Relaxed point defects in MgCdGe2As4 (I-4)

Each is one defect in a periodic cell, named by the atoms that it adds and removes. Nearby atoms may have rearranged, and its site needn't be the most stable one. Unless it was free, the lattice is the bulk crystal's, which may come from another functional.

One interstitial Fe atom (As24Cd6FeGe12Mg6, charge +2, atomic moments summing to 3.6 μB), loosely relaxed in r2SCAN+rVV10:
49
Lattice="2.9747 -8.9241 -5.571 2.9747 8.9241 -5.571 8.9241 -2.9747 5.571" pbc="T T T"
Cd 5.961 -2.968 -8.382
Cd 5.906 2.983 -8.314
As 4.366 -4.548 -6.99
As 7.438 -1.306 -6.976
As 4.421 1.319 -6.911
Ge 5.767 -5.93 -5.603
Mg 8.931 -2.882 -5.62
Ge 5.94 -0.014 -5.577
Mg 8.92 2.978 -5.551
Mg 2.97 8.896 -5.556
Mg 2.963 -2.956 -5.509
Ge 11.873 0.016 -5.528
Fe 9.04 -5.923 -5.435
As 7.28 -4.515 -4.324
As 4.603 4.467 -4.252
As 4.553 -7.454 -4.174
As 13.215 -4.431 -4.173
As 4.69 -1.553 -4.176
As 10.554 -1.511 -4.178
As 7.285 1.482 -4.21
Ge 5.931 2.981 -2.898
Ge 5.939 -8.898 -2.8
Ge 6.036 -2.996 -2.751
Ge 11.882 -2.973 -2.766
Cd 3.002 -0.075 -2.804
Cd 8.934 0.01 -2.789
Cd 8.951 -5.97 -2.655
As 4.514 -4.327 -1.383
As 7.486 -1.655 -1.354
As 10.467 1.632 -1.401
As 7.446 4.3 -1.418
As 10.409 -10.249 -1.291
As 7.398 -7.6 -1.344
As 10.44 -4.297 -1.323
As 1.478 -1.643 -1.35
As 4.457 1.732 -1.342
Mg 5.893 -0.098 -0.087
Ge 3.006 -2.979 -0.034
Mg 11.877 -0.012 0.007
Ge 9.016 2.963 -0.019
Ge 8.937 -2.979 0.061
As 7.596 1.424 1.265
As 10.249 -7.412 1.394
As 7.579 -4.487 1.399
As 4.279 -1.453 1.369
As 10.264 -1.451 1.43
Cd 6.01 -2.853 2.72
Ge 8.943 -5.933 2.787
Ge 8.887 -0.043 2.843

One interstitial Fe atom (As24Cd6FeGe12Mg6, charge +4, atomic moments summing to 3.6 μB), relaxed in r2SCAN+rVV10:
49
Lattice="2.9747 -8.9241 -5.571 2.9747 8.9241 -5.571 8.9241 -2.9747 5.571" pbc="T T T"
Cd 5.958 2.946 -8.362
Ge 8.911 -0.028 -8.286
Cd 5.954 -3.018 -8.174
As 4.437 -4.663 -6.882
As 7.465 -1.361 -6.867
As 4.555 1.291 -6.896
Ge 11.9 -0.039 -5.559
Mg 8.904 2.921 -5.576
Ge 5.937 -5.959 -5.472
Mg 2.989 -2.99 -5.544
Mg 8.929 -3.012 -5.496
Ge 5.968 -0.057 -5.455
Fe 3.019 5.918 -5.478
As 13.271 -4.504 -4.273
As 4.593 4.423 -4.254
As 4.618 -7.505 -4.165
As 10.651 -1.588 -4.181
As 7.273 -4.446 -4.148
As 4.613 -1.564 -4.136
As 7.287 1.51 -4.142
Cd 8.903 -5.971 -2.757
Cd 8.913 -0.14 -2.824
Cd 3.035 0.073 -2.823
Ge 5.961 -2.998 -2.715
Ge 11.961 -2.979 -2.668
Ge 5.94 2.882 -2.665
As 10.381 -10.269 -1.421
As 4.482 -4.361 -1.377
As 10.449 -4.356 -1.37
As 1.472 -1.694 -1.4
As 10.434 1.663 -1.377
As 7.405 4.352 -1.405
As 7.428 -7.625 -1.348
As 7.438 -1.674 -1.32
As 4.442 1.622 -1.275
Mg 11.916 -11.803 -0.057
Ge 3.066 -3.003 0.015
Ge 8.962 -3.004 0.008
Mg 11.864 -0.146 -0.045
Mg 5.971 -0.033 0.027
Ge 8.808 2.955 0.005
As 10.286 -7.473 1.346
As 7.582 -4.509 1.303
As 4.288 -1.453 1.397
As 10.235 -1.483 1.401
As 7.574 1.44 1.407
Ge 8.925 -5.984 2.655
Cd 5.966 -3.002 2.722
Ge 8.925 -0.009 2.823

One interstitial Fe atom (As24Cd6FeGe12Mg6, atomic moments summing to 2.2 μB), loosely relaxed in r2SCAN+rVV10:
49
Lattice="2.9747 -8.9241 -5.571 2.9747 8.9241 -5.571 8.9241 -2.9747 5.571" pbc="T T T"
Cd 5.968 -2.949 -8.434
Ge 8.792 0.079 -8.396
As 4.534 -4.611 -6.963
As 7.441 -1.335 -6.964
As 4.49 1.319 -7.009
Ge 5.989 -5.956 -5.594
Mg 3.007 -3.009 -5.612
Mg 8.944 -2.96 -5.626
Ge 5.943 -0.006 -5.602
Ge 11.907 -0.002 -5.556
Mg 8.828 3.119 -5.466
As 4.533 -7.44 -4.329
As 4.626 4.452 -4.257
As 13.127 -4.528 -4.222
As 7.315 -4.43 -4.233
As 4.631 -1.526 -4.223
As 10.585 -1.529 -4.216
As 7.268 1.495 -4.207
Cd 3.004 -5.917 -2.824
Ge 5.988 -2.969 -2.818
Ge 11.912 -2.998 -2.807
Cd 3.007 -0.012 -2.806
Cd 8.975 0.022 -2.818
Ge 5.938 2.985 -2.821
Cd 8.852 -5.87 -2.69
Cd 8.954 5.898 -2.73
Fe 8.762 -8.889 -2.366
As 10.551 -10.257 -1.405
As 4.491 -4.262 -1.405
As 10.461 -4.3 -1.352
As 1.457 -1.613 -1.401
As 7.457 -1.628 -1.403
As 4.511 1.634 -1.382
As 10.425 1.674 -1.388
As 7.397 4.277 -1.373
As 7.2 -7.484 -1.322
Mg 11.97 0.042 -0.147
Ge 2.988 -2.925 -0.018
Ge 8.959 -2.947 -0.023
Mg 5.955 -0.036 -0.026
Ge 8.768 2.818 0.048
Mg 11.804 5.829 0.009
As 10.263 -7.394 1.343
As 10.408 -1.469 1.253
As 7.628 -4.435 1.358
As 4.323 -1.404 1.471
As 7.437 1.245 1.674
Ge 8.924 -5.939 2.765
Ge 9.133 -0.089 2.762

One interstitial Fe atom (As24Cd6FeGe12Mg6, charge -2, atomic moments summing to 2.1 μB), loosely relaxed in r2SCAN+rVV10:
49
Lattice="2.9747 -8.9241 -5.571 2.9747 8.9241 -5.571 8.9241 -2.9747 5.571" pbc="T T T"
Cd 6 -2.976 -8.516
As 4.571 -4.6 -7.012
As 7.389 -1.321 -6.99
As 4.469 1.297 -7.011
Mg 8.953 -2.927 -5.696
Ge 5.983 -5.948 -5.604
Mg 3.008 -3.06 -5.624
Ge 5.887 -0.056 -5.585
Ge 11.92 0.029 -5.498
Mg 8.811 3.07 -5.513
As 4.449 -7.365 -4.37
As 13.155 -4.489 -4.26
As 7.342 -4.413 -4.27
As 4.634 4.394 -4.327
As 4.59 -1.564 -4.175
As 10.585 -1.552 -4.207
As 7.231 1.465 -4.22
Ge 5.735 -8.735 -2.817
Cd 2.976 -5.884 -2.777
Ge 5.976 -3.028 -2.803
Ge 11.901 -3.031 -2.81
Cd 8.95 -0.001 -2.832
Ge 5.896 2.966 -2.843
Cd 8.803 -5.909 -2.704
Cd 2.942 -0.09 -2.716
Cd 8.997 5.917 -2.707
Fe 8.919 -8.842 -2.264
As 10.404 1.689 -1.452
As 10.647 -10.261 -1.426
As 10.447 -4.355 -1.364
As 4.461 -4.268 -1.376
As 1.407 -1.716 -1.359
As 7.427 -1.63 -1.399
As 4.497 1.602 -1.368
As 7.391 4.272 -1.421
As 7.179 -7.508 -1.311
Mg 11.944 0.054 -0.203
Ge 8.956 -2.963 -0.046
Mg 5.982 -0.008 0.026
Ge 8.78 2.822 0.043
Mg 11.838 5.841 -0.036
Ge 3.071 -2.807 0.101
As 10.47 -1.528 1.21
As 7.569 -4.435 1.287
As 10.257 -7.359 1.39
As 4.498 -1.133 1.745
As 7.479 1.223 1.705
Ge 8.879 -5.902 2.713
Ge 9.2 -0.131 2.714

One interstitial Fe atom (As24Cd6FeGe12Mg6, charge -4, atomic moments summing to 2 μB), loosely relaxed in r2SCAN+rVV10:
49
Lattice="2.9747 -8.9241 -5.571 2.9747 8.9241 -5.571 8.9241 -2.9747 5.571" pbc="T T T"
Cd 5.867 -3.133 -8.578
Ge 8.946 0.089 -8.166
As 4.373 1.225 -7.157
As 7.348 -1.445 -7.078
As 4.622 -4.803 -6.934
Mg 8.889 -3.093 -5.742
Ge 5.832 -0.097 -5.706
Ge 6.041 -6.068 -5.482
Mg 3.15 8.489 -5.414
Mg 8.525 3.353 -5.243
As 13.037 -4.732 -4.455
As 4.553 4.373 -4.477
As 10.555 -1.605 -4.427
As 4.489 -1.628 -4.34
As 4.63 -7.585 -4.181
As 7.076 1.442 -4.232
As 7.343 -4.476 -4.135
As 10.764 -6.968 -3.131
Cd 2.92 -5.97 -2.956
Ge 11.843 -3.135 -3.03
Cd 8.949 -0.07 -2.995
Ge 5.729 2.963 -2.896
Ge 5.917 -2.948 -2.809
Cd 3.071 -0.026 -2.771
Fe 9.75 -8.888 -2.449
Cd 8.391 -6.127 -2.39
As 10.446 1.694 -1.691
As 7.383 4.309 -1.676
As 4.36 -4.269 -1.488
As 10.306 -4.3 -1.495
As 1.518 -1.753 -1.509
As 7.369 -1.477 -1.348
As 4.637 1.546 -1.232
As 10.762 -10.516 -0.942
As 6.804 -7.427 -0.82
Mg 11.812 -6.118 -0.376
Ge 8.746 -8.838 -0.294
Mg 11.839 0.014 -0.313
Ge 8.605 2.605 -0.295
Ge 8.954 -2.868 -0.104
Ge 3.119 -2.765 0.083
Mg 6.622 0.585 0.304
As 10.209 -7.468 1.127
As 7.627 -4.363 1.274
As 10.402 -1.461 1.275
As 4.951 -0.783 1.811
Ge 9.001 -5.936 2.537
Cd 6.18 -2.862 2.89
Ge 9.109 -0.379 2.991

One interstitial Fe atom (As24Cd6FeGe12Mg6, charge -3, atomic moments summing to 1.5 μB), loosely relaxed in r2SCAN+rVV10:
49
Lattice="2.9747 -8.9241 -5.571 2.9747 8.9241 -5.571 8.9241 -2.9747 5.571" pbc="T T T"
Cd 5.838 -3.139 -8.564
Ge 8.933 0.032 -8.222
As 7.337 -1.456 -7.081
As 4.36 1.216 -7.138
As 4.604 -4.812 -6.918
Mg 8.882 -3.074 -5.722
Ge 5.849 -0.08 -5.7
Ge 6.054 -6.055 -5.48
Mg 8.625 3.286 -5.315
Mg 3.093 8.523 -5.345
As 4.567 4.422 -4.473
As 12.999 -4.751 -4.433
As 10.534 -1.604 -4.373
As 4.505 -1.608 -4.336
As 4.626 -7.548 -4.167
As 7.103 1.466 -4.25
As 7.35 -4.476 -4.116
As 10.739 -7.056 -3.154
Ge 11.825 -3.145 -3.005
Cd 8.927 -0.052 -2.973
Cd 2.927 -5.966 -2.89
Ge 5.763 2.996 -2.914
Ge 5.931 -2.925 -2.811
Cd 3.079 0.002 -2.784
Fe 9.671 -8.934 -2.463
Cd 8.404 -6.101 -2.353
As 10.443 1.71 -1.683
As 7.374 4.351 -1.668
As 10.308 -4.312 -1.465
As 4.399 -4.249 -1.46
As 1.517 -1.673 -1.465
As 7.364 -1.474 -1.335
As 4.643 1.583 -1.261
As 10.708 -10.547 -1.023
As 6.862 -7.547 -0.858
Mg 11.829 -6.106 -0.344
Mg 11.848 0.036 -0.311
Ge 8.592 2.625 -0.339
Ge 8.8 -8.898 -0.196
Ge 8.963 -2.851 -0.101
Ge 3.119 -2.765 0.06
Mg 6.613 0.61 0.243
As 10.249 -7.472 1.166
As 7.677 -4.39 1.268
As 10.402 -1.439 1.272
As 4.887 -0.86 1.665
Ge 9.033 -5.937 2.581
Cd 6.135 -2.899 2.803
Ge 9.085 -0.349 2.967

One interstitial Fe atom (As24Cd6FeGe12Mg6, charge -1, atomic moments summing to 2.7 μB), loosely relaxed in r2SCAN+rVV10:
49
Lattice="2.9747 -8.9241 -5.571 2.9747 8.9241 -5.571 8.9241 -2.9747 5.571" pbc="T T T"
Cd 5.962 -2.918 -8.491
As 4.561 -4.627 -7.032
As 7.433 -1.334 -6.974
As 4.49 1.326 -7.002
Mg 3.065 -3.005 -5.706
Ge 5.975 -5.956 -5.608
Mg 8.959 -2.943 -5.625
Ge 5.959 0.017 -5.589
Ge 11.92 -0.079 -5.506
Mg 8.843 3.116 -5.425
As 4.527 -7.464 -4.35
As 4.6 4.441 -4.295
As 13.065 -4.542 -4.246
As 7.293 -4.412 -4.245
As 4.616 -1.505 -4.236
As 7.265 1.516 -4.165
As 10.544 -1.525 -4.128
As 10.227 -7.734 -3.737
Ge 5.822 -8.847 -2.834
Cd 3.035 -5.931 -2.818
Ge 11.917 -3.007 -2.799
Ge 5.98 -2.941 -2.823
Cd 3.01 0.044 -2.828
Ge 5.928 3.036 -2.811
Cd 9.01 0.101 -2.728
Cd 8.986 5.863 -2.74
Cd 8.764 -5.826 -2.608
Fe 8.7 -8.98 -2.287
As 10.557 -10.317 -1.354
As 4.52 -4.269 -1.394
As 1.505 -1.61 -1.448
As 7.452 -1.596 -1.401
As 4.524 1.651 -1.382
As 10.511 1.813 -1.443
As 7.408 4.295 -1.364
As 7.166 -7.515 -1.269
As 10.453 -4.285 -1.338
Mg 11.926 0.075 -0.219
Ge 2.989 -2.935 -0.024
Ge 8.963 -2.913 -0.025
Mg 5.949 -0.017 -0.007
Ge 8.725 2.697 0.043
Mg 11.804 5.746 0.013
As 10.385 -7.431 1.238
As 10.392 -1.413 1.238
As 7.691 -4.445 1.34
As 4.328 -1.415 1.45
Ge 9.061 -5.974 2.657
Ge 9.064 -0.1 2.777

One interstitial Fe atom (As24Cd6FeGe12Mg6, charge +1, atomic moments summing to 2.9 μB), relaxed in r2SCAN+rVV10:
49
Lattice="2.9747 -8.9241 -5.571 2.9747 8.9241 -5.571 8.9241 -2.9747 5.571" pbc="T T T"
Cd 5.97 -2.977 -8.392
Ge 8.782 0.08 -8.385
As 4.472 -4.603 -6.963
As 7.436 -1.33 -6.954
As 4.459 1.319 -6.969
Ge 5.955 -5.954 -5.613
Mg 8.923 -2.962 -5.612
Ge 5.933 -0.014 -5.59
Mg 3.039 3.017 -5.637
Ge 11.911 -0.001 -5.523
Mg 8.87 3.082 -5.463
As 4.529 -7.41 -4.286
As 7.294 -4.449 -4.251
As 13.173 -4.493 -4.186
As 4.625 -1.536 -4.221
As 10.566 -1.527 -4.212
As 7.273 1.484 -4.212
As 4.655 4.463 -4.222
Cd 2.967 -5.913 -2.775
Cd 8.894 -5.911 -2.784
Ge 5.977 -2.992 -2.825
Ge 11.896 -2.986 -2.79
Cd 2.984 -0.02 -2.83
Cd 8.946 0.005 -2.808
Ge 5.945 2.957 -2.818
Ge 11.883 3.001 -2.766
Cd 8.929 5.91 -2.733
Fe 8.837 -8.934 -2.426
As 10.554 -10.276 -1.364
As 4.513 -4.294 -1.391
As 10.438 -4.32 -1.372
As 7.443 -1.661 -1.414
As 1.491 -1.63 -1.376
As 4.471 1.637 -1.408
As 10.418 1.643 -1.371
As 7.386 4.28 -1.371
As 7.272 -7.51 -1.339
Mg 5.954 -0.018 -0.103
Mg 11.9 -5.969 -0.015
Ge 3.022 -2.955 -0.01
Ge 8.94 -2.97 -0.031
Ge 8.87 2.939 -0.002
Mg 11.874 5.829 0.039
As 10.344 -1.472 1.272
As 10.239 -7.383 1.387
As 7.616 -4.431 1.388
As 4.329 -1.363 1.444
As 7.548 1.367 1.425
Ge 9.06 -0.052 2.738

One interstitial Fe atom (As24Cd6FeGe12Mg6, charge +3, atomic moments summing to 4.2 μB), relaxed in r2SCAN+rVV10:
49
Lattice="2.9747 -8.9241 -5.571 2.9747 8.9241 -5.571 8.9241 -2.9747 5.571" pbc="T T T"
Mg 5.963 -0.005 -11.117
Cd 5.967 -2.962 -8.413
Cd 5.917 2.992 -8.333
As 4.42 -4.555 -6.99
As 7.425 -1.313 -6.987
As 4.43 1.328 -6.936
Ge 5.824 -5.949 -5.586
Mg 8.94 -2.856 -5.628
Ge 5.937 -0.003 -5.598
Fe 8.949 -5.958 -5.495
Mg 2.969 -2.984 -5.522
Ge 11.881 0.022 -5.508
As 7.309 -4.482 -4.278
As 4.604 4.462 -4.27
As 4.585 -7.448 -4.163
As 13.213 -4.413 -4.176
As 4.684 -1.547 -4.205
As 10.557 -1.508 -4.176
As 7.301 1.471 -4.236
Ge 5.947 2.971 -2.945
Ge 5.946 -8.905 -2.783
Ge 11.878 -2.967 -2.763
Cd 2.947 -0.114 -2.841
Cd 8.934 0.011 -2.796
Ge 5.994 -2.945 -2.714
Cd 8.925 -5.959 -2.616
As 4.51 -4.327 -1.381
As 10.445 1.628 -1.391
As 4.477 1.689 -1.394
As 7.412 4.282 -1.409
As 10.404 -10.243 -1.284
As 7.399 -7.612 -1.329
As 10.447 -4.298 -1.316
As 7.505 -1.654 -1.349
As 1.466 -1.645 -1.335
Mg 5.913 -0.115 -0.052
Mg 5.957 -5.941 0.013
Ge 3.008 -2.974 -0.032
Mg 11.884 -0.017 -0.015
Ge 9.017 2.983 -0.015
Ge 8.929 -3.003 0.074
As 7.567 1.487 1.305
As 10.247 -7.402 1.404
As 7.57 -4.497 1.419
As 4.277 -1.461 1.384
As 10.255 -1.442 1.4
Cd 6.005 -2.86 2.738
Ge 8.934 -5.938 2.804
Ge 8.909 -0.063 2.863
